Relaxed structures from a DFT study of these cases:
- an O vacancy with added H near the interface of nitrided SiO2 on the polar faces of 4H-SiC
- an O vacancy near the interface of nitrided SiO2 on the polar faces of 4H-SiC

They can include metastable forms and reference structures, such as a clean host or a free molecule. Learned potentials proposed many of the starting structures, and made any amorphous part.

A periodic cell (C83H4N13O61Si122, charge +3), relaxed in r2SCAN:
283
Lattice="11.0972 0 0 -0.4268 11.089 0 -0.4669 -0.38 26.8402" pbc="T T T"
C 7.988 0.707 0.551
C 2.031 2.066 0.719
C 3.295 7.289 0.694
C 0.217 7.953 0.682
C 10.136 2.942 0.795
C 6.349 6.519 0.75
N 5.009 1.382 0.921
C 1.221 5.063 0.864
N 8.379 8.792 0.882
N 5.409 9.571 0.862
N 2.453 10.256 0.941
N 10.547 10.977 0.894
N 7.1 3.611 0.966
N 4.197 4.289 0.97
N 9.257 5.829 1
Si 7.107 10.01 1.246
Si 9.735 1.14 1.305
Si 6.682 1.909 1.347
Si 5.034 7.857 1.272
Si 1.999 8.555 1.322
Si 10.05 9.294 1.283
Si 1.58 0.329 1.356
Si 3.762 2.594 1.357
Si 0.768 3.338 1.423
Si 8.782 4.141 1.42
Si 5.847 4.781 1.425
Si 2.949 5.518 1.422
Si 8.056 7.081 1.394
Si 4.143 10.763 1.353
Si -0.152 6.255 1.46
C 1.58 0.384 3.249
C 9.686 1.139 3.212
C 6.711 1.863 3.241
C 4.997 7.778 3.194
C 1.996 8.502 3.225
C 10.129 9.245 3.205
C 7.131 10.034 3.182
C 4.145 10.739 3.246
C 3.715 2.597 3.258
C 0.748 3.34 3.292
C 8.834 4.094 3.294
C 5.859 4.834 3.297
C 2.885 5.568 3.293
C -0.117 6.293 3.315
C 7.984 7.063 3.274
Si 6.702 8.303 3.845
Si 3.713 9.011 3.849
Si 8.84 10.492 3.831
Si 6.278 0.145 3.864
Si 3.289 0.875 3.879
Si 0.302 1.61 3.874
Si 8.409 2.36 3.876
Si 5.428 3.096 3.886
Si 2.456 3.835 3.902
Si 10.549 4.567 3.91
Si 7.559 5.335 3.906
Si 4.586 6.069 3.891
Si 1.594 6.792 3.895
Si 9.693 7.545 3.891
Si 0.724 9.743 3.859
C 8.836 10.487 5.75
C 6.276 0.144 5.776
C 3.29 0.88 5.784
C 0.3 1.615 5.775
C 8.412 2.358 5.779
C 5.431 3.101 5.785
C 2.447 3.841 5.795
C 10.549 4.576 5.799
C 7.557 5.332 5.797
C 4.58 6.07 5.788
C 1.588 6.798 5.793
C 9.688 7.544 5.788
C 6.695 8.289 5.764
C 3.711 9.011 5.768
C 0.727 9.743 5.768
Si 1.581 0.377 6.378
Si 9.689 1.117 6.37
Si 6.705 1.867 6.391
Si 3.726 2.607 6.391
Si 0.736 3.343 6.389
Si 8.833 4.092 6.384
Si 5.851 4.832 6.398
Si 2.875 5.571 6.396
Si -0.127 6.312 6.389
Si 7.978 7.058 6.394
Si 4.994 7.791 6.396
Si 2.007 8.52 6.4
Si 10.117 9.265 6.389
Si 7.128 10.005 6.382
Si 4.14 10.735 6.39
C 1.581 0.376 8.275
C 9.687 1.115 8.269
C 6.702 1.871 8.302
C 3.729 2.613 8.286
C 0.734 3.347 8.288
C 8.825 4.099 8.276
C 5.844 4.832 8.303
C 2.875 5.572 8.289
C -0.134 6.319 8.282
C 7.978 7.055 8.305
C 4.99 7.787 8.303
C 2.003 8.52 8.314
C 10.116 9.27 8.302
C 7.124 10.003 8.296
C 4.136 10.736 8.306
Si 10.095 2.849 8.839
Si -0.12 -0.096 8.904
Si 7.983 0.637 8.898
Si 4.99 1.375 8.909
Si 2.031 2.09 8.869
Si 7.124 3.605 8.901
Si 4.14 4.338 8.926
Si 1.162 5.106 8.872
Si 9.266 5.82 8.9
Si 6.268 6.557 8.92
Si 3.285 7.288 8.934
Si 0.291 8.031 8.928
Si 8.409 8.781 8.915
Si 5.416 9.503 8.921
Si 2.424 10.243 8.928
C 2.039 2.082 10.746
C 10.084 2.85 10.713
C 1.16 5.118 10.75
C -0.115 -0.086 10.842
C 7.981 0.644 10.829
C 4.979 1.375 10.833
C 7.129 3.61 10.823
C 9.268 5.824 10.827
C 6.27 6.555 10.834
C 8.41 8.79 10.831
C 5.408 9.495 10.843
C 4.14 4.341 10.854
C 3.276 7.282 10.858
C 0.276 8.029 10.858
C 2.412 10.239 10.857
Si 0.735 3.35 11.143
Si 9.706 1.153 11.373
Si 6.682 1.884 11.373
Si 3.695 2.62 11.446
Si 8.859 4.093 11.366
Si 7.977 7.06 11.418
Si 7.112 10.002 11.422
Si 4.123 10.73 11.432
Si 1.588 0.41 11.478
Si 5.851 4.839 11.461
Si 2.839 5.557 11.475
Si -0.12 6.289 11.469
Si 4.98 7.758 11.473
Si 1.983 8.503 11.469
Si 10.114 9.286 11.451
C 0.728 3.341 12.877
C 6.658 1.891 13.329
C 7.988 7.07 13.302
C 7.103 10.02 13.346
C 4.116 10.723 13.338
C 9.719 1.181 13.399
C 3.682 2.627 13.374
C 8.898 4.083 13.356
C 5.895 4.844 13.396
C 2.815 5.521 13.435
C -0.137 6.263 13.445
C 4.964 7.73 13.415
C 1.967 8.494 13.37
C 10.11 9.324 13.391
C 1.58 0.432 13.487
Si 8.386 2.386 13.586
Si 6.225 0.15 13.875
Si 0.383 1.866 13.914
Si 2.212 3.761 13.888
Si -0.362 4.403 13.903
Si 7.637 5.354 13.926
Si 9.67 7.581 13.933
Si 3.681 8.986 13.92
Si 8.796 10.542 13.898
Si 3.315 0.905 13.989
Si 5.395 3.161 13.994
Si 6.683 8.262 13.959
Si 0.735 9.757 14.043
Si 4.537 5.973 14.061
Si 1.557 6.746 14.089
C 0.733 3.324 15.21
O 7.966 5.446 15.54
H 6.715 8.306 15.452
O 3.593 0.986 15.627
O 3.529 8.948 15.556
O 8.537 10.754 15.622
N 6.205 0.382 15.665
O 4.535 5.669 15.704
N 9.505 7.787 15.658
N 5.402 3.1 15.763
N 0.784 9.449 15.804
N 1.602 6.823 15.886
Si 4.971 1.51 16.312
H 0.729 3.308 16.299
Si 2.188 8.438 16.303
Si 7.646 0.147 16.378
Si 8.963 6.34 16.453
Si -0.521 8.704 16.605
Si 5.003 4.504 16.756
O 10.335 5.481 16.753
Si 0.604 6.273 17.227
H 9.644 10.645 17.22
O 6.124 5.175 17.718
O 8.155 6.86 17.723
O 9.885 9.844 17.726
O 7.881 0.665 17.821
O 3.911 3.905 17.836
O -0.014 7.724 17.769
O 2.6 8.414 17.838
O 4.875 1.494 17.919
O 1.171 5.672 18.626
Si 6.855 6.357 18.552
O 5.901 7.657 18.748
Si 3.981 2.581 18.791
O 0.199 0.685 18.988
O 2.491 1.98 18.996
O 1.987 10.404 19.323
Si 7.582 0.267 19.418
Si 2.43 8.842 19.381
O 5.936 10.309 19.387
Si 10.043 10.456 19.407
Si 1.72 0.742 19.646
O 8.511 10.552 19.733
Si 5.471 8.786 19.834
O 7.468 5.793 19.917
O 7.548 1.675 20.149
O 10.148 6.201 20.109
Si 0.686 6.352 20.072
O 1.384 7.837 20.094
O 3.883 8.772 20.061
O 4.649 2.768 20.225
O -0.353 9.754 20.664
Si 8.82 5.508 20.771
O 8.952 3.879 20.868
O 1.466 0.811 21.246
O 6.206 8.43 21.204
Si 7.963 2.7 21.38
O 1.215 5.638 21.412
Si 5.14 2.597 21.767
O 6.569 3.36 21.873
Si 0.254 10.642 21.949
O 7.601 10.433 22.144
O 5.465 1.054 22.158
O 8.583 6.143 22.217
O 8.687 1.824 22.525
Si 6.623 9.204 22.556
O 10.526 0.023 22.807
O 3.993 3.108 22.751
O 1.291 9.848 22.873
Si 8.967 0.311 23.045
Si 1.313 5.782 23.027
O 5.339 9.815 23.301
O 2.352 6.942 23.449
Si 7.753 6.604 23.511
O 7.395 8.17 23.469
Si 5.292 0.243 23.562
O 1.86 4.375 23.565
O 6.419 5.701 23.652
O -0.092 6.122 23.728
O 3.726 0.225 23.861
Si 3.205 3.652 24.056
Si 2.078 10.341 24.225
O 8.59 -0.025 24.586
O 4.615 7.301 24.67
O 6.138 0.9 24.789
O 4.238 4.657 24.781
Si 5.323 5.849 24.826
O 8.652 6.515 24.822
Si 3.023 7.513 24.8
O 2.641 9.055 24.985
O 2.665 2.516 25.068
Si 10.146 6.041 25.103
O 1.523 0.12 25.15
O -0.043 2.14 25.199
O 8.291 2.353 25.334
Si 7.597 0.87 25.535
O 10.007 4.457 25.454
Si 1.433 1.651 25.69
Si 9.751 2.903 25.817
O 2.555 6.677 26.116
O -0.267 7.144 26.114
O 6.155 5.867 26.202
H 0.802 4.685 26.614

A periodic cell (C83H4N13O61Si122, charge +3), relaxed in r2SCAN:
283
Lattice="11.0972 0 0 -0.4268 11.089 0 -0.4669 -0.38 26.8402" pbc="T T T"
C 7.98 0.689 0.543
C 2.029 2.057 0.709
C 6.344 6.519 0.743
C 3.29 7.287 0.691
C 0.216 7.945 0.691
C 10.127 2.933 0.79
N 5.006 1.374 0.921
C 1.214 5.054 0.856
N 8.377 8.783 0.882
N 5.407 9.562 0.862
N 2.453 10.247 0.933
N 10.544 10.968 0.886
N 7.1 3.602 0.956
N 4.195 4.282 0.96
N 9.255 5.822 1.001
Si 9.733 1.129 1.304
Si 5.029 7.851 1.282
Si 1.998 8.549 1.331
Si 10.049 9.285 1.292
Si 7.102 9.995 1.258
Si 1.58 0.32 1.355
Si 6.676 1.902 1.354
Si 3.761 2.588 1.358
Si 0.765 3.33 1.421
Si 8.78 4.135 1.427
Si 5.845 4.775 1.419
Si 2.946 5.511 1.418
Si 8.053 7.073 1.398
Si 4.141 10.755 1.359
Si -0.154 6.247 1.467
C 1.582 0.375 3.246
C 9.687 1.129 3.209
C 6.715 1.854 3.241
C 4.998 7.77 3.197
C 1.999 8.495 3.228
C 10.131 9.236 3.207
C 7.133 10.025 3.185
C 4.146 10.73 3.248
C 3.717 2.589 3.256
C 0.749 3.33 3.288
C 8.836 4.085 3.295
C 5.862 4.827 3.291
C 2.887 5.56 3.288
C -0.114 6.284 3.318
C 7.985 7.054 3.275
Si 8.843 10.482 3.839
Si 6.28 0.136 3.872
Si 3.292 0.867 3.884
Si 0.305 1.601 3.877
Si 8.412 2.35 3.882
Si 5.431 3.089 3.889
Si 2.458 3.826 3.905
Si 10.553 4.558 3.916
Si 7.562 5.326 3.912
Si 4.588 6.059 3.895
Si 1.598 6.784 3.901
Si 9.695 7.536 3.898
Si 6.704 8.293 3.854
Si 3.716 9.003 3.859
Si 0.728 9.735 3.867
C 6.283 0.135 5.78
C 3.298 0.87 5.786
C 0.308 1.604 5.776
C 8.42 2.348 5.782
C 5.44 3.091 5.785
C 2.455 3.831 5.795
C 10.557 4.565 5.801
C 7.565 5.321 5.799
C 4.588 6.06 5.789
C 1.597 6.788 5.796
C 9.696 7.534 5.791
C 6.702 8.279 5.768
C 3.719 9.001 5.773
C 0.735 9.733 5.771
C 8.844 10.477 5.753
Si 1.59 0.367 6.388
Si 9.698 1.106 6.38
Si 6.714 1.856 6.4
Si 3.735 2.597 6.399
Si 0.745 3.332 6.396
Si 8.841 4.081 6.393
Si 5.859 4.822 6.407
Si 2.885 5.56 6.404
Si -0.118 6.302 6.398
Si 7.987 7.048 6.404
Si 5.002 7.781 6.405
Si 2.016 8.51 6.411
Si 10.126 9.255 6.398
Si 7.136 9.995 6.392
Si 4.149 10.726 6.401
C 1.596 0.363 8.283
C 9.701 1.103 8.275
C 6.715 1.859 8.308
C 3.744 2.601 8.292
C 0.749 3.335 8.291
C 8.838 4.087 8.28
C 5.857 4.82 8.309
C 2.889 5.56 8.294
C -0.121 6.307 8.286
C 7.99 7.044 8.309
C 5.003 7.775 8.309
C 2.017 8.51 8.321
C 10.13 9.258 8.307
C 7.137 9.991 8.302
C 4.15 10.725 8.314
Si 10.11 2.838 8.847
Si -0.104 -0.108 8.917
Si 7.997 0.624 8.911
Si 5.005 1.363 8.924
Si 2.046 2.077 8.881
Si 7.138 3.592 8.913
Si 4.154 4.325 8.937
Si 1.176 5.094 8.881
Si 9.28 5.809 8.91
Si 6.282 6.545 8.931
Si 3.299 7.277 8.945
Si 0.306 8.02 8.939
Si 8.423 8.77 8.927
Si 5.43 9.491 8.935
Si 2.441 10.232 8.946
C 10.103 2.839 10.717
C 8.001 0.63 10.837
C 4.999 1.361 10.849
C 2.059 2.068 10.756
C 7.148 3.594 10.834
C 1.178 5.105 10.754
C 9.286 5.812 10.831
C 6.287 6.542 10.841
C 8.428 8.778 10.837
C -0.092 -0.1 10.851
C 4.158 4.326 10.861
C 3.293 7.269 10.865
C 0.296 8.017 10.863
C 5.427 9.481 10.854
C 2.437 10.228 10.876
Si 0.754 3.337 11.153
Si 9.729 1.142 11.383
Si 6.703 1.866 11.394
Si 8.88 4.082 11.376
Si 7.997 7.048 11.43
Si 7.131 9.987 11.441
Si 1.611 0.396 11.5
Si 3.714 2.605 11.463
Si 5.869 4.825 11.471
Si 2.857 5.543 11.484
Si -0.101 6.277 11.481
Si 4.996 7.746 11.488
Si 2.001 8.491 11.487
Si 10.135 9.271 11.466
Si 4.151 10.716 11.463
C 0.752 3.326 12.885
C 8.011 7.054 13.306
C 9.747 1.169 13.385
C 6.686 1.869 13.357
C 3.708 2.611 13.393
C 8.922 4.073 13.361
C 5.916 4.829 13.401
C 2.838 5.505 13.435
C -0.114 6.251 13.45
C 4.983 7.717 13.425
C 1.986 8.482 13.382
C 10.133 9.308 13.391
C 7.132 9.999 13.359
C 4.157 10.707 13.379
C 1.609 0.417 13.512
Si 8.418 2.375 13.588
Si 6.274 0.122 13.938
Si 0.407 1.852 13.927
Si 2.234 3.747 13.898
Si -0.337 4.392 13.912
Si 7.657 5.343 13.933
Si 3.697 8.967 13.948
Si 8.828 10.527 13.909
Si 3.351 0.888 14.02
Si 5.421 3.148 14.008
Si 9.692 7.572 13.956
Si 6.709 8.242 13.976
Si 4.557 5.962 14.061
Si 1.582 6.732 14.096
Si 0.746 9.739 14.077
C 0.755 3.312 15.217
O 7.966 5.431 15.549
H 6.728 8.263 15.463
O 3.516 8.927 15.578
O 8.61 10.777 15.588
O 3.674 0.966 15.654
O 4.555 5.661 15.707
N 9.509 7.776 15.667
N 6.327 0.394 15.755
N 5.439 3.099 15.779
N 0.766 9.421 15.821
N 1.643 6.787 15.883
Si 7.865 0.419 16.348
Si 5.049 1.499 16.337
H 0.746 3.292 16.306
Si 2.157 8.427 16.315
Si 8.98 6.332 16.446
O 10.342 5.451 16.735
Si -0.585 8.754 16.678
Si 5.011 4.498 16.755
Si 0.615 6.248 17.198
O 8.358 1.429 17.451
O 6.112 5.17 17.746
O 8.171 6.817 17.737
O 0.032 7.683 17.733
O 3.915 3.896 17.833
O 9.762 9.705 17.75
O 2.59 8.442 17.854
O 4.947 1.512 17.95
H 7.828 1.834 18.153
Si 6.857 6.359 18.545
O 1.169 5.647 18.619
O 0.25 0.665 18.809
Si 3.997 2.576 18.788
O 5.914 7.672 18.773
O 2.525 1.961 19.005
Si 9.981 10.474 19.144
Si 2.382 8.834 19.393
O 2.019 10.409 19.431
O 8.461 10.8 19.527
Si 1.677 0.74 19.594
O 5.922 10.273 19.677
O 7.428 5.824 19.947
Si 5.404 8.709 19.895
Si 0.661 6.345 20.038
O 10.122 6.2 20.077
O 1.326 7.84 20.105
O 3.828 8.68 20.098
O 4.66 2.794 20.232
Si 7.557 0.04 20.296
O 7.458 1.653 20.261
O -0.504 9.82 20.525
Si 8.802 5.55 20.757
O 8.906 3.91 20.861
O 1.298 0.862 21.179
O 6.094 8.312 21.303
Si 7.903 2.782 21.407
O 1.165 5.631 21.399
Si 5.112 2.633 21.773
Si 0.126 10.639 21.81
O 6.523 3.434 21.927
O 7.428 10.55 21.908
O 5.497 1.094 22.191
O 8.601 6.181 22.214
O 8.642 1.878 22.537
Si 6.533 9.173 22.57
O 10.387 -0.063 22.738
O 3.952 3.091 22.759
O 1.171 9.886 22.778
Si 8.902 0.373 23.016
Si 1.28 5.779 23.008
O 2.327 6.933 23.429
O 7.553 8.313 23.4
O 5.357 9.877 23.357
Si 7.791 6.696 23.495
Si 5.23 0.296 23.592
O 1.833 4.379 23.564
O 6.406 5.881 23.62
O -0.115 6.111 23.737
O 3.654 0.215 23.752
Si 3.189 3.682 24.057
Si 1.978 10.355 24.124
O 8.361 -0.095 24.445
O 4.245 4.715 24.714
O 4.573 7.377 24.652
Si 5.303 5.932 24.803
O 8.649 6.581 24.826
Si 2.97 7.54 24.778
O 6.03 0.947 24.851
O 2.54 9.076 24.898
O 1.481 0.154 25.087
O 2.675 2.542 25.082
Si 10.127 6.042 25.114
O -0.041 2.175 25.187
O 8.314 2.268 25.302
O 9.925 4.457 25.439
Si 7.523 0.848 25.54
Si 1.432 1.667 25.681
Si 9.738 2.895 25.819
O 2.547 6.705 26.106
O -0.267 7.13 26.122
O 6.13 5.914 26.18
H 0.792 4.682 26.605

A periodic cell (C83H4N13O61Si122, charge +1), relaxed in r2SCAN:
283
Lattice="11.0972 0 0 -0.4268 11.089 0 -0.4669 -0.38 26.8402" pbc="T T T"
C 7.986 0.697 0.541
C 2.025 2.054 0.719
C 3.284 7.286 0.705
C 0.205 7.944 0.702
C 10.126 2.937 0.802
C 6.34 6.51 0.766
N 5.003 1.369 0.933
C 1.211 5.053 0.871
N 8.373 8.778 0.899
N 5.404 9.559 0.876
N 2.447 10.242 0.949
N 10.541 10.964 0.905
N 7.092 3.6 0.981
N 4.191 4.277 0.982
N 9.247 5.818 1.02
Si 9.727 1.13 1.31
Si 5.026 7.846 1.29
Si 1.991 8.544 1.344
Si 10.044 9.282 1.307
Si 7.102 10 1.258
Si 1.575 0.317 1.365
Si 6.679 1.894 1.355
Si 3.756 2.58 1.369
Si 0.761 3.326 1.431
Si 8.774 4.129 1.44
Si 5.84 4.769 1.443
Si 2.942 5.508 1.431
Si 8.047 7.069 1.416
Si 4.137 10.75 1.369
Si -0.161 6.243 1.476
C 9.681 1.124 3.22
C 4.992 7.762 3.21
C 1.99 8.487 3.243
C 10.123 9.229 3.223
C 7.127 10.019 3.194
C 1.575 0.368 3.258
C 6.708 1.845 3.251
C 3.711 2.58 3.269
C 0.743 3.324 3.301
C 8.828 4.077 3.31
C 5.854 4.817 3.312
C 2.88 5.553 3.303
C -0.122 6.276 3.329
C 7.978 7.047 3.292
C 4.14 10.722 3.259
Si 6.274 0.129 3.884
Si 3.284 0.858 3.898
Si 0.297 1.594 3.89
Si 8.405 2.341 3.896
Si 5.425 3.077 3.905
Si 2.451 3.817 3.919
Si 10.544 4.55 3.931
Si 7.554 5.317 3.93
Si 4.581 6.051 3.912
Si 1.588 6.775 3.916
Si 9.688 7.527 3.915
Si 6.697 8.287 3.868
Si 3.708 8.995 3.871
Si 0.719 9.728 3.881
Si 8.835 10.477 3.852
C 6.274 0.123 5.792
C 3.287 0.858 5.797
C 0.297 1.592 5.788
C 8.409 2.336 5.795
C 5.43 3.077 5.8
C 2.444 3.819 5.808
C 10.546 4.553 5.815
C 7.556 5.309 5.816
C 4.578 6.047 5.805
C 1.584 6.775 5.811
C 9.687 7.522 5.806
C 6.694 8.267 5.782
C 3.709 8.988 5.784
C 0.724 9.722 5.784
C 8.834 10.466 5.765
Si 1.578 0.356 6.403
Si 9.687 1.095 6.4
Si 6.705 1.844 6.421
Si 3.725 2.584 6.416
Si 0.732 3.319 6.415
Si 8.831 4.068 6.415
Si 5.85 4.807 6.427
Si 2.873 5.547 6.421
Si -0.131 6.287 6.419
Si 7.978 7.034 6.425
Si 4.993 7.768 6.421
Si 2.005 8.497 6.425
Si 10.115 9.243 6.416
Si 7.127 9.983 6.41
Si 4.139 10.713 6.415
C 1.581 0.349 8.291
C 9.687 1.088 8.288
C 6.704 1.843 8.321
C 3.73 2.586 8.302
C 0.732 3.318 8.305
C 8.824 4.069 8.296
C 5.847 4.801 8.325
C 2.875 5.543 8.306
C -0.137 6.288 8.304
C 7.981 7.024 8.327
C 4.991 7.759 8.321
C 2.003 8.492 8.331
C 10.117 9.242 8.318
C 7.126 9.976 8.314
C 4.137 10.709 8.321
Si -0.12 -0.123 8.941
Si 7.985 0.61 8.941
Si 4.994 1.348 8.943
Si 2.031 2.062 8.896
Si 10.09 2.82 8.88
Si 7.13 3.572 8.947
Si 1.161 5.076 8.901
Si 9.264 5.781 8.948
Si 6.272 6.528 8.95
Si 8.411 8.752 8.946
Si 5.419 9.476 8.948
Si 4.142 4.309 8.953
Si 3.286 7.26 8.96
Si 0.289 8.002 8.958
Si 2.425 10.216 8.955
C 10.083 2.815 10.739
C 4.988 1.345 10.849
C 2.041 2.051 10.766
C 1.163 5.084 10.769
C 8.415 8.754 10.85
C -0.113 -0.116 10.856
C 7.986 0.612 10.851
C 7.136 3.571 10.858
C 4.146 4.309 10.87
C 9.267 5.768 10.867
C 6.275 6.524 10.853
C 3.278 7.25 10.874
C 0.276 7.994 10.875
C 5.413 9.464 10.858
C 2.417 10.207 10.874
Si 0.728 3.315 11.172
Si 1.587 0.375 11.506
Si 9.707 1.127 11.451
Si 6.696 1.847 11.45
Si 3.701 2.584 11.469
Si 8.86 4.027 11.476
Si 5.864 4.804 11.487
Si 2.843 5.521 11.498
Si -0.123 6.252 11.505
Si 7.989 7.022 11.454
Si 4.984 7.729 11.494
Si 1.981 8.471 11.493
Si 10.119 9.259 11.484
Si 7.122 9.973 11.455
Si 4.131 10.702 11.454
C 0.726 3.308 12.901
C 6.66 1.849 13.346
C 8 7.032 13.328
C 9.73 1.144 13.36
C 3.686 2.596 13.393
C 8.89 4 13.437
C 5.907 4.814 13.408
C 2.825 5.483 13.446
C 4.969 7.702 13.423
C 1.966 8.46 13.384
C 10.117 9.288 13.401
C 7.115 9.982 13.361
C 4.124 10.685 13.361
C 1.593 0.395 13.507
C -0.131 6.226 13.467
Si 6.241 0.119 13.879
Si 0.365 1.815 13.92
Si 2.207 3.721 13.909
Si -0.376 4.358 13.94
Si 3.677 8.951 13.93
Si 3.327 0.873 14.009
Si 8.386 2.281 14.015
Si 5.414 3.121 13.99
Si 7.662 5.309 13.964
Si 9.682 7.561 13.976
Si 6.697 8.232 13.982
Si 8.822 10.529 13.954
Si 4.551 5.947 14.06
Si 1.565 6.71 14.102
Si 0.724 9.723 14.082
C 0.738 3.274 15.228
H 6.694 8.256 15.469
O 3.647 0.968 15.647
O 7.952 5.442 15.583
O 3.509 8.948 15.563
O 8.567 10.79 15.594
N 6.301 0.389 15.727
O 4.573 5.679 15.707
N 9.512 7.776 15.685
N 5.439 3.109 15.769
N 0.754 9.42 15.828
N 1.647 6.785 15.88
Si 8.057 0.979 16.053
H 5.752 10.588 16.226
Si 5.003 1.541 16.329
H 0.737 3.249 16.318
Si 2.149 8.428 16.302
Si 9 6.324 16.458
O 10.371 5.445 16.724
Si -0.603 8.773 16.712
Si 5.046 4.527 16.758
Si 0.628 6.257 17.206
O 7.946 1.128 17.644
O 6.145 5.197 17.746
O 0.044 7.689 17.74
O 3.932 3.945 17.82
O 8.245 6.792 17.775
O 2.618 8.411 17.823
O 9.776 9.708 17.815
O 4.9 1.538 17.935
Si 6.881 6.407 18.538
O 1.178 5.674 18.635
O 5.951 7.737 18.609
O 0.273 0.702 18.789
Si 3.982 2.627 18.778
O 2.5 2.025 18.925
Si 7.623 0.515 19.132
O 6.057 10.425 19.071
Si 10.003 10.524 19.188
Si 2.482 8.893 19.347
O 2.043 10.448 19.304
Si 1.712 0.773 19.534
Si 5.564 8.947 19.628
O 8.977 -0.137 19.662
O 3.983 8.9 19.94
O 7.424 5.922 19.971
Si 0.694 6.414 20.046
O 7.365 1.801 20.064
O 10.148 6.267 20.117
O 1.459 7.876 20.1
O 4.593 2.84 20.236
O -0.425 9.88 20.551
Si 8.811 5.556 20.741
O 8.908 3.922 20.756
O 6.297 8.602 21.008
O 1.44 0.895 21.135
Si 7.902 2.757 21.281
O 1.192 5.688 21.406
Si 5.128 2.655 21.755
Si 0.207 10.73 21.816
O 6.543 3.441 21.861
O 5.465 1.115 22.145
O 7.676 10.467 22.104
O 8.602 6.07 22.245
O 8.634 1.89 22.439
Si 6.662 9.262 22.422
O 10.554 0.16 22.765
O 3.994 3.145 22.773
O 1.249 9.935 22.771
Si 8.987 0.397 22.975
Si 1.296 5.8 23.014
O 5.368 9.842 23.19
O 7.361 8.162 23.326
Si 5.298 0.252 23.51
Si 7.737 6.615 23.477
O 2.363 6.93 23.451
O 1.83 4.383 23.551
O 6.394 5.73 23.671
O -0.093 6.148 23.748
O 3.731 0.22 23.819
Si 3.185 3.685 24.056
Si 2.037 10.374 24.132
O 8.618 0.049 24.53
O 4.597 7.346 24.719
O 6.133 0.872 24.773
O 4.195 4.711 24.793
Si 5.3 5.886 24.841
O 8.633 6.586 24.803
Si 2.996 7.542 24.799
O 2.566 9.077 24.912
O 1.516 0.153 25.102
O 2.655 2.549 25.079
Si 10.115 6.071 25.1
O -0.051 2.183 25.214
O 8.265 2.38 25.348
Si 7.598 0.876 25.503
O 9.956 4.487 25.46
Si 1.425 1.665 25.68
Si 9.729 2.926 25.824
O 2.52 6.722 26.125
O -0.293 7.149 26.133
O 6.139 5.868 26.216
H 0.785 4.682 26.62
